Relaxed structures: MgScAu2Si2

In MgScAu2Si2, every Mg atom was replaced by Cd, In or Hg. Each began in the structure of MgScAu2Si2, and the atoms and the lattice relaxed within its symmetry.

MgScAu2Si2 (P-6m2), relaxed in LDA (VASP):
{"group": "P-6m2", "cell": {"a": 4.149, "c": 6.761}, "sites": [["Au", "2h", "1/3", "2/3", 0.2826], ["Mg", "1b", 0, 0, 0.5], ["Sc", "1a", 0, 0, 0], ["Si", "2i", "2/3", "1/3", 0.1988]]}

MgScAu2Si2 (P-6m2), relaxed in OFR2 (VASP):
{"group": "P-6m2", "cell": {"a": 4.174, "c": 6.849}, "sites": [["Au", "2h", "1/3", "2/3", 0.2838], ["Mg", "1b", 0, 0, 0.5], ["Sc", "1a", 0, 0, 0], ["Si", "2i", "2/3", "1/3", 0.1986]]}

MgScAu2Si2 (P-6m2), relaxed in HSE06 (our DFT code):
{"group": "P-6m2", "cell": {"a": 4.199, "c": 6.869}, "sites": [["Au", "2h", "1/3", "2/3", 0.2815], ["Mg", "1b", 0, 0, 0.5], ["Sc", "1a", 0, 0, 0], ["Si", "2i", "2/3", "1/3", 0.1972]]}

MgScAu2Si2 (P-6m2), relaxed in vdW-DF-cx (SIESTA):
{"group": "P-6m2", "cell": {"a": 4.224, "c": 6.821}, "sites": [["Au", "2h", "1/3", "2/3", 0.28], ["Mg", "1b", 0, 0, 0.5], ["Sc", "1a", 0, 0, 0], ["Si", "2i", "2/3", "1/3", 0.1965]]}

CdScAu2Si2 (P-6m2), relaxed in PBEsol (our DFT code):
{"group": "P-6m2", "cell": {"a": 4.193, "c": 6.929}, "sites": [["Au", "2h", "1/3", "2/3", 0.2742], ["Cd", "1b", 0, 0, 0.5], ["Sc", "1a", 0, 0, 0], ["Si", "2i", "2/3", "1/3", 0.1907]]}

CdScAu2Si2 (P-6m2), relaxed in LDA (VASP):
{"group": "P-6m2", "cell": {"a": 4.165, "c": 6.882}, "sites": [["Au", "2h", "1/3", "2/3", 0.2753], ["Cd", "1b", 0, 0, 0.5], ["Sc", "1a", 0, 0, 0], ["Si", "2i", "2/3", "1/3", 0.1905]]}

CdScAu2Si2 (P-6m2), relaxed in OFR2 (VASP):
{"group": "P-6m2", "cell": {"a": 4.192, "c": 7.017}, "sites": [["Au", "2h", "1/3", "2/3", 0.2744], ["Cd", "1b", 0, 0, 0.5], ["Sc", "1a", 0, 0, 0], ["Si", "2i", "2/3", "1/3", 0.1884]]}

CdScAu2Si2 (P-6m2), relaxed in HSE06 (our DFT code):
{"group": "P-6m2", "cell": {"a": 4.21, "c": 7.054}, "sites": [["Au", "2h", "1/3", "2/3", 0.2733], ["Cd", "1b", 0, 0, 0.5], ["Sc", "1a", 0, 0, 0], ["Si", "2i", "2/3", "1/3", 0.1874]]}

InScAu2Si2 (P-6m2), relaxed in PBEsol (our DFT code):
{"group": "P-6m2", "cell": {"a": 4.196, "c": 7.051}, "sites": [["Au", "2h", "1/3", "2/3", 0.2793], ["In", "1b", 0, 0, 0.5], ["Sc", "1a", 0, 0, 0], ["Si", "2i", "2/3", "1/3", 0.1828]]}

InScAu2Si2 (P-6m2), relaxed in LDA (VASP):
{"group": "P-6m2", "cell": {"a": 4.165, "c": 7.002}, "sites": [["Au", "2h", "1/3", "2/3", 0.2809], ["In", "1b", 0, 0, 0.5], ["Sc", "1a", 0, 0, 0], ["Si", "2i", "2/3", "1/3", 0.1825]]}

InScAu2Si2 (P-6m2), relaxed in OFR2 (VASP):
{"group": "P-6m2", "cell": {"a": 4.196, "c": 7.116}, "sites": [["Au", "2h", "1/3", "2/3", 0.2808], ["In", "1b", 0, 0, 0.5], ["Sc", "1a", 0, 0, 0], ["Si", "2i", "2/3", "1/3", 0.1813]]}

InScAu2Si2 (P-6m2), relaxed in HSE06 (our DFT code):
{"group": "P-6m2", "cell": {"a": 4.217, "c": 7.098}, "sites": [["Au", "2h", "1/3", "2/3", 0.2804], ["In", "1b", 0, 0, 0.5], ["Sc", "1a", 0, 0, 0], ["Si", "2i", "2/3", "1/3", 0.1814]]}

HgScAu2Si2 (P-6m2), relaxed in PBEsol (our DFT code):
{"group": "P-6m2", "cell": {"a": 4.205, "c": 6.998}, "sites": [["Au", "2h", "1/3", "2/3", 0.2682], ["Hg", "1b", 0, 0, 0.5], ["Sc", "1a", 0, 0, 0], ["Si", "2i", "2/3", "1/3", 0.1856]]}

HgScAu2Si2 (P-6m2), relaxed in LDA (VASP):
{"group": "P-6m2", "cell": {"a": 4.175, "c": 6.961}, "sites": [["Au", "2h", "1/3", "2/3", 0.2692], ["Hg", "1b", 0, 0, 0.5], ["Sc", "1a", 0, 0, 0], ["Si", "2i", "2/3", "1/3", 0.1853]]}

HgScAu2Si2 (P-6m2), relaxed in OFR2 (VASP):
{"group": "P-6m2", "cell": {"a": 4.209, "c": 7.111}, "sites": [["Au", "2h", "1/3", "2/3", 0.2661], ["Hg", "1b", 0, 0, 0.5], ["Sc", "1a", 0, 0, 0], ["Si", "2i", "2/3", "1/3", 0.182]]}

HgScAu2Si2 (P-6m2), relaxed in HSE06 (our DFT code):
{"group": "P-6m2", "cell": {"a": 4.221, "c": 7.126}, "sites": [["Au", "2h", "1/3", "2/3", 0.268], ["Hg", "1b", 0, 0, 0.5], ["Sc", "1a", 0, 0, 0], ["Si", "2i", "2/3", "1/3", 0.1821]]}

HgScAu2Si2 (P-6m2), relaxed in vdW-DF-cx (SIESTA):
{"group": "P-6m2", "cell": {"a": 4.265, "c": 6.895}, "sites": [["Au", "2h", "1/3", "2/3", 0.267], ["Hg", "1b", 0, 0, 0.5], ["Sc", "1a", 0, 0, 0], ["Si", "2i", "2/3", "1/3", 0.1883]]}
